Relaxed surfaces of TiPdGe (Pnma)

Miller indices refer to the conventional cell with roughly a = 6.4 Å, b = 3.9 Å, c = 7.5 Å. A slab's termination, or an adsorbate's site, needn't be the most stable one. Unless it was free, the lattice is the bulk crystal's, which may come from another functional.

A (210) slab (20 Ge, 20 Pd and 20 Ti atoms), relaxed in r2SCAN:
60
Lattice="7.5508 0 0 0 10.0003 0 0 0 25.6925" pbc="T T F"
Ge 2.871 2.279 7.273
Ge 0.905 7.279 7.273
Ti 1.415 4.758 7.694
Ti 2.36 9.759 7.694
Pd 0.513 1.93 7.943
Pd 3.262 6.93 7.943
Pd 4.162 4.243 8.121
Pd 7.164 9.244 8.121
Ge 6.569 3.88 8.21
Ge 4.757 8.88 8.21
Ti 5.113 1.497 8.425
Ti 6.213 6.497 8.425
Ge 0.943 0.279 9.895
Ti 2.362 2.646 9.939
Ge 2.833 5.279 9.895
Ti 1.413 7.646 9.939
Pd 0.42 4.784 10.247
Pd 3.355 9.784 10.247
Pd 7.031 2.212 10.501
Pd 4.295 7.213 10.501
Ti 5.191 4.405 10.79
Ti 6.136 9.405 10.79
Ge 4.667 1.781 10.968
Ge 6.659 6.781 10.968
Ge 0.931 3.208 12.278
Ge 2.845 8.208 12.278
Ti 1.39 0.605 12.427
Ti 2.385 5.606 12.427
Pd 3.308 2.807 12.757
Pd 0.467 7.807 12.757
Pd 4.243 0.149 12.935
Pd 7.084 5.149 12.935
Ti 6.16 2.35 13.265
Ti 5.166 7.35 13.265
Ge 4.706 4.747 13.415
Ge 6.62 9.748 13.415
Ge 2.883 1.175 14.724
Ge 0.892 6.175 14.724
Ti 1.415 3.551 14.903
Ti 2.36 8.551 14.903
Pd 0.519 0.743 15.192
Pd 3.256 5.743 15.192
Pd 4.196 3.172 15.445
Pd 7.131 8.172 15.445
Ti 5.188 0.309 15.753
Ge 6.608 2.676 15.797
Ti 6.138 5.31 15.753
Ge 4.718 7.677 15.797
Ti 2.438 1.458 17.268
Ti 1.338 6.459 17.268
Ge 2.793 4.076 17.482
Ge 0.982 9.076 17.482
Pd 0.387 3.712 17.572
Pd 3.388 8.713 17.572
Pd 7.037 1.026 17.75
Pd 4.289 6.026 17.75
Ti 5.191 3.197 17.999
Ti 6.135 8.197 17.999
Ge 4.68 0.677 18.419
Ge 6.646 5.677 18.419

A (112) slab (20 Ge, 20 Pd and 20 Ti atoms), relaxed in r2SCAN:
60
Lattice="7.4613 0 0 -3.5 10.0218 0 0 0 25.969" pbc="T T F"
Ge 2.279 2.096 7.34
Ge -0.868 4.601 7.265
Pd 0.726 6.532 7.564
Ti 4.208 3.867 7.883
Pd -2.029 9.888 8.019
Pd 4.456 1.016 8.06
Ti 2.816 8.846 8.135
Ti -0.399 2.168 8.353
Ge 3.101 6.189 8.406
Ge 0.198 8.731 8.384
Ti -1.864 6.794 8.52
Pd 1.504 4.129 8.551
Pd -1.023 4.487 9.826
Ge 4.851 2.538 9.94
Ge 0.076 0.05 10.019
Ti 2.29 1.727 10.124
Ti 0.939 6.684 10.207
Pd 3.642 7.609 10.464
Pd -1.209 8.808 10.473
Ti 1.49 9.828 10.654
Ti 3.631 4.803 10.794
Ge 1.163 3.986 11.041
Pd -0.441 2.098 11.224
Ge -1.579 6.455 11.193
Ge 2.81 0.367 12.313
Pd 4.419 2.275 12.328
Ge 2.055 7.887 12.373
Ti -3.215 9.578 12.678
Ti -1.061 4.418 12.785
Pd 1.692 5.499 12.917
Pd 4.25 6.689 13.052
Ti -0.458 7.77 13.184
Ti 1.696 2.61 13.291
Ge 3.887 4.301 13.596
Pd 1.523 9.914 13.641
Ge 6.632 1.8 13.656
Pd 2.422 0.068 14.745
Ge 0.06 5.733 14.776
Ge -2.683 8.202 14.928
Ti 2.311 7.386 15.175
Ti 4.452 2.36 15.315
Pd -0.31 3.38 15.496
Pd 2.3 4.579 15.505
Ti 7.152 0.439 15.845
Ti 5.003 5.504 15.762
Ge 1.904 2.117 15.95
Ge 1.091 9.65 16.029
Pd -0.497 7.701 16.143
Ti 0.345 5.394 17.449
Pd 4.438 8.059 17.418
Ge 5.744 3.457 17.585
Ge 2.841 5.999 17.563
Ti -1.121 10.02 17.616
Ti 3.126 3.342 17.834
Pd 4.986 1.151 17.909
Pd 0.51 2.3 17.95
Ti 1.734 8.321 18.086
Pd 5.216 5.656 18.405
Ge 7.162 0.07 18.629
Ge -0.652 7.588 18.704

A (211) slab (20 Ge, 20 Pd and 20 Ti atoms), relaxed in r2SCAN:
60
Lattice="8.4731 0 0 -3.4883 9.3722 0 0 0 25.9303" pbc="T T F"
Pd 6.82 0.316 7.699
Ge 1.295 5.12 7.902
Ge 5.598 5.129 7.969
Ge 0.526 1.24 8.156
Pd -0.79 6.405 8.284
Ti 5.27 7.763 8.273
Ti 2.498 2.872 8.445
Ti -0.699 3.591 8.411
Ge 4.636 1.065 8.466
Pd -0.948 9.222 8.456
Ti 1.601 7.8 8.717
Pd 3.397 5.492 9.114
Pd 5.088 3.231 9.577
Ti 6.743 0.937 10.24
Ge 3.701 7.648 10.331
Ge -0.538 7.614 10.396
Pd 0.849 2.275 10.59
Ti 0.791 5.273 10.602
Ti 5.888 5.904 10.644
Pd -2.666 8.904 10.602
Ti 3.459 0.964 10.919
Ge -1.293 3.587 10.913
Ge 2.984 3.572 10.945
Pd 1.6 7.963 11.58
Pd 3.321 5.763 12.03
Ge 5.525 0.808 12.625
Ge 1.29 0.776 12.7
Ti 5.034 3.407 12.669
Pd 7.629 2.029 12.91
Pd -0.9 4.838 13.021
Ti -0.981 7.805 12.979
Ti 4.221 8.435 12.952
Ge 5.439 6.091 13.231
Ti 1.695 3.46 13.261
Ge 1.204 6.06 13.305
Pd 3.408 1.105 13.9
Pd 1.64 8.277 14.35
Ge -0.451 3.28 15.017
Ge 3.745 3.296 14.986
Ti 3.269 5.904 15.012
Ti 0.841 0.964 15.286
Ti 5.938 1.595 15.328
Pd 5.88 4.592 15.341
Pd -2.567 7.336 15.328
Ge 3.778 8.626 15.534
Ge -0.461 8.592 15.599
Ti -0.014 5.931 15.69
Pd 1.641 3.637 16.353
Pd 3.332 1.376 16.816
Ti 1.639 8.44 17.213
Ti -1.045 3.276 17.52
Ti 4.231 3.996 17.485
Ge 2.092 5.802 17.464
Pd 4.189 7.018 17.474
Pd 7.518 0.463 17.646
Ti -2.029 8.477 17.657
Ge 6.203 5.628 17.774
Ge 1.131 1.738 17.961
Ge 5.434 1.747 18.028
Pd -0.091 6.552 18.231

A (101) slab (12 Ge, 12 Pd and 12 Ti atoms), relaxed in r2SCAN:
36
Lattice="3.8443 0 0 0 9.8948 0 0 0 28.179" pbc="T T F"
Ge 0.961 7.508 7.221
Ti 2.883 9.408 7.716
Ti 0.961 4.959 8.1
Ge 0.961 1.201 8.317
Pd 2.883 2.805 8.256
Pd 2.883 6.902 8.786
Pd 0.961 8.818 9.597
Ge 2.883 4.689 9.923
Pd 0.961 3.112 10.244
Ti 2.883 0.955 10.524
Ti 0.961 6.173 10.936
Ge 2.883 8.212 11.065
Ge 0.961 1.696 12.228
Ti 2.883 3.729 12.417
Ti 0.961 8.99 12.701
Pd 2.883 6.787 13.083
Ge 0.961 5.242 13.446
Pd 2.883 1.124 13.691
Pd 0.961 3.009 14.488
Ge 2.883 8.786 14.733
Pd 0.961 7.241 15.096
Ti 2.883 5.038 15.478
Ti 0.961 0.403 15.762
Ge 2.883 2.437 15.951
Ge 0.961 5.816 17.114
Ti 2.883 7.855 17.242
Ti 0.961 3.178 17.655
Pd 2.883 1.02 17.935
Ge 0.961 9.339 18.256
Pd 2.883 5.209 18.582
Pd 0.961 7.125 19.393
Pd 0.961 1.327 19.923
Ge 2.883 2.931 19.862
Ti 2.883 9.068 20.079
Ti 0.961 4.619 20.463
Ge 2.883 6.52 20.958

A (212) slab (24 Ge, 24 Pd and 24 Ti atoms), relaxed in r2SCAN:
72
Lattice="9.8948 0 0 4.1328 9.1064 0 0 0 27.1268" pbc="T T F"
Ge 12.846 8.004 7.399
Ti 10.363 1.125 7.945
Ge 2.341 3.175 8.117
Pd 7.421 0.825 8.165
Ti 3.354 5.571 8.241
Ge 5.893 5.306 8.321
Pd 5.259 7.702 8.313
Pd 2.995 0.797 8.701
Pd 10.805 7.22 8.745
Ti 4.958 2.932 8.952
Ge 8.718 2.618 9.216
Ge 5.281 0.138 9.268
Ti 7.846 7.104 9.446
Ti 10.38 4.625 9.566
Pd 7.262 4.355 10.113
Ti 13.068 8.894 10.101
Pd 1.032 1.933 10.359
Ge 12.284 6.328 10.494
Ge 5.826 8.628 10.499
Pd 2.984 3.863 10.618
Pd 6.753 1.603 10.741
Ti 5.033 6.085 10.834
Ti 3.766 1.185 11.376
Ge 8.809 5.718 11.476
Ge 5.242 3.402 11.562
Ti 10.243 7.945 11.554
Ti 8.986 2.992 12.093
Pd 7.251 7.537 12.201
Pd 11.014 5.138 12.379
Ge 8.14 0.513 12.492
Ge 1.718 2.742 12.61
Pd 12.905 7.214 12.712
Ti 0.895 0.24 12.893
Pd 6.774 4.853 12.858
Ti 3.743 4.453 13.471
Ge 8.798 8.954 13.533
Ge 5.229 6.644 13.593
Ti 6.152 2.039 13.656
Ti 8.999 6.251 14.233
Pd 3.121 1.638 14.269
Pd 11.018 8.384 14.415
Ge 8.176 3.75 14.516
Ge 11.649 5.978 14.635
Pd 8.775 1.354 14.747
Pd 6.776 8.061 14.925
Ti 10.803 3.499 15.034
Ge 4.652 3.089 15.564
Ti 3.784 7.653 15.573
Ge 1.086 0.774 15.651
Ti 6.128 5.306 15.751
Ti 4.862 0.406 16.292
Pd 3.142 4.889 16.385
Pd 6.91 2.628 16.509
Ge 7.506 0.163 16.633
Ge 8.202 6.97 16.627
Pd 8.863 4.558 16.767
Pd 2.633 2.136 17.014
Ti 10.854 6.704 17.026
Ti 9.409 1.867 17.56
Ti 6.181 8.493 17.681
Ge 11.072 3.874 17.911
Ge 4.614 6.353 17.859
Ti 4.936 3.559 18.175
Pd 6.9 5.695 18.426
Pd 13.117 8.377 18.381
Ge 4.002 1.185 18.806
Pd 8.769 7.896 18.814
Ti 6.541 0.921 18.886
Ge 7.553 3.317 19.01
Pd 12.368 5.667 18.962
Ti 9.426 5.366 19.182
Ge 11.076 7.593 19.728

A (013) slab (20 Ge, 20 Pd and 20 Ti atoms), relaxed in r2SCAN:
60
Lattice="6.3947 0 0 0 13.7848 0 0 0 23.9663" pbc="T T F"
Ge 1.661 1.298 7.364
Ge 1.536 8.191 7.364
Ti 3.054 6.015 7.689
Ti 0.144 12.907 7.689
Pd 0.932 3.724 7.75
Ge 4.792 4.122 7.802
Pd 2.265 10.616 7.75
Ge 4.8 11.014 7.802
Pd 5.5 1.65 7.912
Pd 4.092 8.542 7.912
Ti 6.23 6.43 8.308
Ti 3.362 13.322 8.308
Ti 3.003 2.687 9.298
Ti 0.194 9.579 9.298
Ge 1.585 5.08 9.673
Ge 1.613 11.972 9.673
Pd 0.922 0.593 9.764
Pd 2.276 7.486 9.764
Pd 4.144 5.312 10.036
Pd 5.448 12.205 10.036
Ge 4.754 0.822 10.102
Ge 4.838 7.715 10.102
Ti 6.145 3.266 10.27
Ti 3.447 10.158 10.27
Ti 0.227 6.384 11.555
Ti 2.971 13.276 11.555
Ge 1.549 1.93 11.696
Ge 1.649 8.822 11.696
Pd 2.28 4.284 11.901
Pd 0.917 11.176 11.901
Pd 4.115 2.149 12.065
Pd 5.478 9.041 12.065
Ge 4.846 4.503 12.271
Ge 4.746 11.395 12.271
Ti 6.168 0.049 12.412
Ti 3.424 6.941 12.412
Ti 0.25 3.167 13.697
Ti 2.948 10.059 13.697
Pd 2.251 1.12 13.931
Ge 1.641 5.61 13.864
Pd 0.947 8.013 13.931
Ge 1.557 12.503 13.864
Pd 5.473 5.839 14.202
Pd 4.119 12.732 14.202
Ge 4.81 1.352 14.294
Ge 4.782 8.245 14.294
Ti 3.392 3.746 14.668
Ti 6.2 10.638 14.668
Ti 0.165 0.003 15.658
Ti 3.033 6.895 15.658
Pd 0.895 4.783 16.054
Pd 2.303 11.675 16.054
Ge 1.603 2.311 16.165
Pd 5.463 2.709 16.216
Ge 1.594 9.203 16.165
Pd 4.129 9.601 16.216
Ti 3.341 0.418 16.277
Ti 6.251 7.31 16.277
Ge 4.733 5.134 16.603
Ge 4.859 12.027 16.603

A (111) slab (16 Ge, 16 Pd and 16 Ti atoms), relaxed in r2SCAN:
48
Lattice="7.4613 0 0 1.9807 8.2383 0 0 0 26.5056" pbc="T T F"
Pd 1.418 4.426 7.393
Ti 6.276 3.727 7.876
Pd 4.195 1.713 7.971
Ge 3.819 4.158 8.11
Ge 4.621 7.995 8.254
Ti 1.663 2.213 8.77
Ge 7.508 5.695 8.94
Ge 6.63 1.423 8.957
Ti 2.295 7.291 9.021
Pd 6.934 7.935 9.683
Ti 5.006 5.792 9.859
Pd 2.33 4.665 10.074
Pd 7.139 3.529 10.371
Ti 4.409 2.484 10.489
Pd 2.453 0.3 10.755
Ge 1.902 2.609 11.427
Ge 2.842 6.706 11.409
Ti 7.144 0.906 11.592
Ti 7.762 6.019 11.79
Ge 4.658 0.185 12.119
Ge 5.543 4.322 12.093
Pd 5.032 6.628 12.737
Ti 3.044 4.444 12.948
Pd 7.738 3.385 13.13
Pd 5.204 2.218 13.375
Ti 2.437 1.158 13.558
Pd 2.429 7.213 13.768
Ge 7.399 1.281 14.413
Ge 8.284 5.418 14.387
Ti 7.16 7.823 14.715
Ti 5.797 4.697 14.914
Ge 3.579 2.994 15.078
Ge 4.62 7.135 15.096
Pd 3.028 5.303 15.75
Ti 1.072 3.119 16.017
Pd 5.802 2.074 16.135
Pd 3.15 0.938 16.432
Ti 2.455 8.049 16.647
Pd 7.989 5.906 16.823
Ge 6.312 4.18 17.548
Ti 5.167 6.551 17.484
Ge 7.414 8.146 17.566
Ti 3.818 3.39 17.736
Ge 2.841 5.846 18.252
Ge 1.661 1.445 18.396
Pd 1.285 3.89 18.534
Ti 6.666 1.876 18.63
Pd 4.062 1.176 19.113

A (310) slab (24 Ge, 24 Pd and 24 Ti atoms), relaxed in r2SCAN:
72
Lattice="7.5508 0 0 0 13.1871 0 0 0 26.4303" pbc="T T F"
Ge 0.885 9.403 7.51
Ti 2.28 11.647 7.742
Pd 7.215 11.466 8.178
Pd 3.268 9.307 8.325
Ge 4.788 11.353 8.372
Ge 2.89 4.755 8.533
Ti 1.446 7.151 8.528
Ti 6.162 9.025 8.906
Pd 4.187 6.795 9.066
Ge 6.588 6.472 9.229
Pd 0.535 4.532 9.284
Ge 0.936 0.07 9.358
Ti 2.349 2.414 9.412
Ti 5.139 4.222 9.839
Pd 7.083 2.033 9.934
Pd 3.345 12.781 9.955
Ge 4.705 1.641 10.141
Ti 1.395 10.544 10.136
Ge 2.839 8.199 10.583
Ti 6.147 12.465 10.563
Pd 4.258 10.243 10.763
Pd 0.428 7.783 11.029
Ti 2.366 5.638 11.13
Ge 6.634 9.884 11.319
Ge 0.939 3.299 11.507
Ti 5.194 7.526 11.637
Pd 7.041 5.315 11.763
Pd 3.35 2.933 11.922
Ti 1.399 0.704 11.951
Ge 4.671 5.008 12.299
Ge 2.842 11.562 12.293
Pd 4.252 0.392 12.53
Ti 6.12 2.606 12.499
Pd 0.466 11.246 12.845
Ti 2.394 9.018 12.986
Ge 6.621 0.082 13.101
Ge 0.93 6.642 13.33
Ti 5.157 10.893 13.444
Pd 7.085 8.665 13.585
Ti 1.431 4.118 13.931
Pd 3.298 6.332 13.9
Ge 2.88 1.716 14.131
Ge 4.708 8.349 14.137
Pd 4.201 3.791 14.508
Ti 6.151 6.02 14.479
Pd 0.51 1.409 14.668
Ti 2.357 12.385 14.793
Ge 6.612 3.425 14.923
Ge 0.916 10.027 15.111
Ti 5.185 1.086 15.3
Pd 7.123 12.129 15.401
Pd 3.293 9.668 15.667
Ge 4.711 11.712 15.847
Ti 1.404 7.446 15.868
Ge 2.845 5.083 16.289
Ti 6.156 9.367 16.294
Pd 0.468 4.691 16.496
Pd 4.206 7.131 16.475
Ti 2.412 2.502 16.591
Ti 5.202 4.31 17.018
Pd 7.016 2.192 17.146
Ge 6.615 6.654 17.072
Ge 0.963 0.252 17.202
Pd 3.364 13.116 17.365
Ti 1.389 10.886 17.524
Ge 4.661 1.969 17.898
Ti 6.105 12.76 17.902
Ge 2.763 8.558 18.058
Pd 4.283 10.604 18.106
Pd 0.336 8.445 18.252
Ti 5.271 8.264 18.688
Ge 6.666 10.508 18.921

A (103) slab (20 Ge, 20 Pd and 20 Ti atoms), relaxed in r2SCAN:
60
Lattice="3.8443 0 0 0 20.6167 0 0 0 25.8056" pbc="T T F"
Ge 2.883 1.048 7.466
Pd 2.883 15.551 7.581
Ge 2.883 18.113 7.891
Pd 0.961 6.73 8.238
Ge 0.961 14.193 8.156
Ti 2.883 8.892 8.32
Ti 0.961 19.938 8.274
Pd 2.883 4.596 8.446
Ti 2.883 12.42 8.38
Ti 0.961 2.425 8.629
Ge 0.961 10.585 8.673
Pd 0.961 16.977 8.934
Ge 2.883 6.824 9.738
Pd 2.883 0.708 9.946
Ti 2.883 15.018 10.238
Pd 0.961 12.78 10.312
Ge 2.883 3.213 10.445
Pd 2.883 10.669 10.542
Ti 0.961 5.012 10.564
Ti 2.883 18.36 10.631
Ti 0.961 8.511 10.657
Ge 0.961 20.149 10.957
Ge 0.961 16.494 11.331
Pd 0.961 2.061 11.486
Ge 2.883 12.893 11.888
Pd 2.883 6.624 12.153
Ge 2.883 9.195 12.57
Ti 0.961 11.042 12.729
Ti 2.883 0.287 12.859
Ti 0.961 14.38 12.946
Pd 2.883 16.626 12.915
Pd 0.961 18.657 12.891
Ti 2.883 3.624 13.076
Ge 0.961 5.472 13.236
Pd 0.961 8.043 13.653
Ge 0.961 1.773 13.918
Pd 2.883 12.606 14.32
Ge 2.883 18.789 14.474
Ge 2.883 15.134 14.848
Ti 2.883 6.155 15.149
Ti 2.883 9.654 15.241
Ti 0.961 16.923 15.175
Pd 0.961 3.997 15.264
Ge 0.961 11.453 15.36
Pd 2.883 1.886 15.494
Ti 0.961 20.265 15.568
Pd 0.961 13.958 15.86
Ge 0.961 7.842 16.068
Pd 2.883 18.306 16.872
Ge 2.883 4.081 17.133
Ti 2.883 12.241 17.177
Ti 0.961 2.247 17.425
Pd 0.961 10.071 17.36
Ti 0.961 5.775 17.485
Ti 2.883 15.345 17.532
Pd 2.883 7.937 17.567
Ge 2.883 0.473 17.65
Ge 0.961 17.17 17.915
Pd 0.961 19.732 18.225
Ge 0.961 13.618 18.339

A (203) slab (24 Ge, 24 Pd and 24 Ti atoms), relaxed in r2SCAN:
72
Lattice="3.8443 0 0 0 24.415 0 0 0 26.643" pbc="T T F"
Ge 0.961 21.08 7.579
Ti 2.883 22.984 7.641
Pd 2.883 1.775 7.666
Pd 0.961 8.655 7.766
Ge 0.961 0.329 7.885
Ti 2.883 10.264 8.293
Ge 2.883 4.162 8.592
Ge 2.883 7.619 8.934
Ti 0.961 18.801 8.972
Ge 0.961 11.713 9.3
Pd 2.883 20.84 9.251
Pd 0.961 2.807 9.353
Ti 0.961 5.79 9.375
Ti 2.883 13.595 9.508
Pd 2.883 16.835 9.515
Pd 0.961 22.875 9.645
Ge 0.961 15.321 9.772
Ti 2.883 0.626 10.132
Ti 0.961 9.056 10.425
Ge 2.883 18.951 10.851
Pd 2.883 11.248 11.026
Ge 2.883 22.592 11.211
Ti 2.883 3.773 11.312
Pd 2.883 6.927 11.308
Pd 0.961 17.474 11.438
Pd 0.961 13.331 11.456
Ti 0.961 20.603 11.523
Ge 0.961 1.769 11.559
Ge 0.961 5.487 12.012
Ti 2.883 15.466 12.065
Ge 2.883 9.238 12.463
Ti 0.961 23.727 12.616
Ge 2.883 12.977 12.993
Pd 2.883 1.499 13.127
Pd 0.961 7.809 13.161
Ti 0.961 10.94 13.168
Pd 0.961 3.526 13.516
Ti 2.883 18.5 13.475
Pd 2.883 21.631 13.482
Ge 0.961 16.462 13.65
Ti 2.883 5.713 14.027
Ge 0.961 20.202 14.18
Ti 0.961 13.974 14.577
Ge 2.883 23.953 14.631
Ge 2.883 3.256 15.084
Ti 2.883 8.836 15.12
Pd 2.883 11.965 15.205
Pd 2.883 16.109 15.187
Ti 0.961 1.252 15.331
Pd 0.961 22.513 15.335
Ge 0.961 6.848 15.432
Pd 0.961 18.192 15.617
Ge 0.961 10.489 15.792
Ti 2.883 20.383 16.218
Ti 0.961 4.399 16.511
Ge 2.883 14.119 16.871
Pd 2.883 6.564 16.998
Pd 0.961 12.604 17.128
Ti 0.961 15.845 17.135
Pd 2.883 2.218 17.29
Ge 2.883 17.727 17.343
Ti 2.883 23.65 17.268
Pd 0.961 8.6 17.392
Ti 2.883 10.639 17.671
Ge 0.961 21.821 17.709
Ge 0.961 0.863 18.051
Ti 0.961 19.176 18.349
Ge 2.883 4.696 18.758
Pd 2.883 20.785 18.876
Pd 0.961 3.249 18.977
Ti 0.961 6.455 19.002
Ge 2.883 8.36 19.064

A (104) slab (24 Ge, 24 Pd and 24 Ti atoms), relaxed in r2SCAN:
72
Lattice="3.8443 0 0 0 26.6702 0 0 0 24.8443" pbc="T T F"
Ge 0.961 26.015 7.282
Ge 2.883 12.664 7.534
Ti 2.883 24.235 7.552
Ti 2.883 20.652 7.74
Pd 0.961 1.819 7.766
Pd 0.961 18.491 7.828
Ge 0.961 22.372 7.962
Pd 2.883 16.38 8.195
Pd 2.883 6.573 8.317
Ge 2.883 9.161 8.341
Ti 0.961 11.026 8.494
Ti 0.961 14.156 8.553
Ge 0.961 5.231 8.892
Ti 2.883 0.186 9.078
Ti 2.883 3.485 9.22
Ge 2.883 18.699 9.313
Pd 0.961 8.142 9.503
Pd 0.961 24.631 9.454
Pd 2.883 22.588 9.814
Pd 2.883 12.567 10.033
Ti 0.961 20.458 10.1
Ge 0.961 1.796 10.16
Ge 2.883 15.124 10.274
Ti 0.961 16.938 10.26
Ti 2.883 6.306 10.993
Ti 2.883 9.653 11.037
Ge 2.883 24.939 10.979
Ge 0.961 11.487 11.141
Pd 0.961 4.192 11.253
Pd 0.961 14.07 11.418
Pd 2.883 2.121 11.654
Pd 2.883 18.701 11.732
Ge 0.961 7.863 11.948
Ti 0.961 26.497 11.895
Ge 2.883 21.303 11.958
Ti 0.961 23.156 11.988
Ge 2.883 4.404 12.896
Ti 2.883 12.44 12.949
Ti 2.883 15.78 12.856
Ge 0.961 17.633 12.887
Pd 0.961 20.235 13.112
Pd 0.961 10.146 13.191
Pd 2.883 24.867 13.427
Pd 2.883 8.075 13.592
Ge 2.883 0.779 13.703
Ti 0.961 2.613 13.808
Ti 0.961 5.96 13.851
Ge 0.961 13.998 13.865
Ti 2.883 21.998 14.584
Ge 0.961 23.813 14.57
Ge 2.883 10.47 14.684
Ti 2.883 18.478 14.744
Pd 0.961 26.369 14.812
Pd 0.961 16.349 15.03
Pd 2.883 4.124 15.342
Pd 2.883 14.306 15.39
Ge 0.961 20.238 15.531
Ti 0.961 8.781 15.624
Ti 0.961 12.08 15.766
Ge 2.883 7.035 15.952
Ti 2.883 24.781 16.291
Ti 2.883 1.241 16.35
Ge 0.961 3.105 16.503
Pd 0.961 5.693 16.527
Pd 0.961 22.557 16.649
Ge 2.883 16.565 16.883
Pd 2.883 20.445 17.016
Pd 2.883 10.447 17.078
Ti 0.961 18.285 17.105
Ti 0.961 14.701 17.292
Ge 0.961 26.272 17.31
Ge 2.883 12.921 17.562

A (311) slab (24 Ge, 24 Pd and 24 Ti atoms), relaxed in r2SCAN:
72
Lattice="8.4731 0 0 3.2405 12.1045 0 0 0 25.425" pbc="T T F"
Ti 7.691 10.515 7.718
Ge 5.431 9.041 7.808
Pd 5.094 1.309 7.897
Ge 9.84 9.009 7.888
Pd 7.656 7.837 8.086
Ge 5.526 3.741 8.229
Ti 5.386 6.416 8.23
Ge 1.243 3.728 8.382
Pd 7.632 5.061 8.492
Ti 10.031 6.511 8.682
Pd 10.058 11.373 8.757
Ti 7.653 2.261 9.103
Ti 2.551 1.691 9.286
Pd 3.392 4.407 9.43
Ge 0.514 0.05 9.527
Ti 3.36 9.319 9.533
Pd 5.794 10.781 9.656
Ge 7.912 12.049 9.86
Ge 3.743 6.766 10.178
Ge 7.941 6.687 10.339
Pd 5.877 8.047 10.304
Ti 8.403 9.467 10.339
Pd 5.08 2.365 10.493
Ti 5.893 5.055 10.821
Ti 9.272 4.484 10.972
Pd 10.106 7.297 11.381
Ti 6.826 0.148 11.482
Pd 0.849 1.594 11.554
Ge 7.222 2.908 11.604
Ge 2.953 2.903 11.65
Ge 10.515 9.688 11.935
Pd 4.132 10.961 11.953
Ti 3.419 0.323 12.107
Ge 6.253 9.687 12.102
Pd 3.324 5.259 12.242
Ti 4.197 8.064 12.611
Ti 7.516 7.419 12.814
Pd 8.39 10.224 13.183
Ti 5.054 3.055 13.318
Ge 5.461 5.795 13.323
Pd 7.581 4.522 13.472
Ge 9.672 5.794 13.49
Ge 1.251 0.47 13.821
Ge 5.52 0.475 13.775
Pd 7.624 1.784 13.871
Ti 1.647 3.23 13.943
Pd 10.08 8.186 14.044
Ti 10.915 10.999 14.453
Ti 5.821 10.428 14.605
Pd 3.393 1.013 14.932
Ti 3.311 6.016 15.086
Pd 5.836 7.435 15.121
Ge 3.773 8.795 15.086
Ge 7.971 8.717 15.247
Ge 3.801 3.433 15.566
Pd 5.92 4.702 15.769
Ge 7.959 3.328 15.899
Ti 8.354 6.164 15.892
Pd 8.322 11.076 15.995
Ti 5.922 1.687 16.139
Ti 0.82 1.117 16.322
Pd 1.656 4.11 16.668
Ti 10.156 8.972 16.743
Pd 4.082 10.421 16.933
Ge 10.471 11.755 17.043
Ti 6.327 9.067 17.195
Ge 6.187 11.742 17.196
Pd 4.058 7.646 17.339
Pd 3.379 2.069 17.528
Ge 1.873 6.474 17.537
Ge 6.282 6.442 17.617
Ti 4.023 4.968 17.708
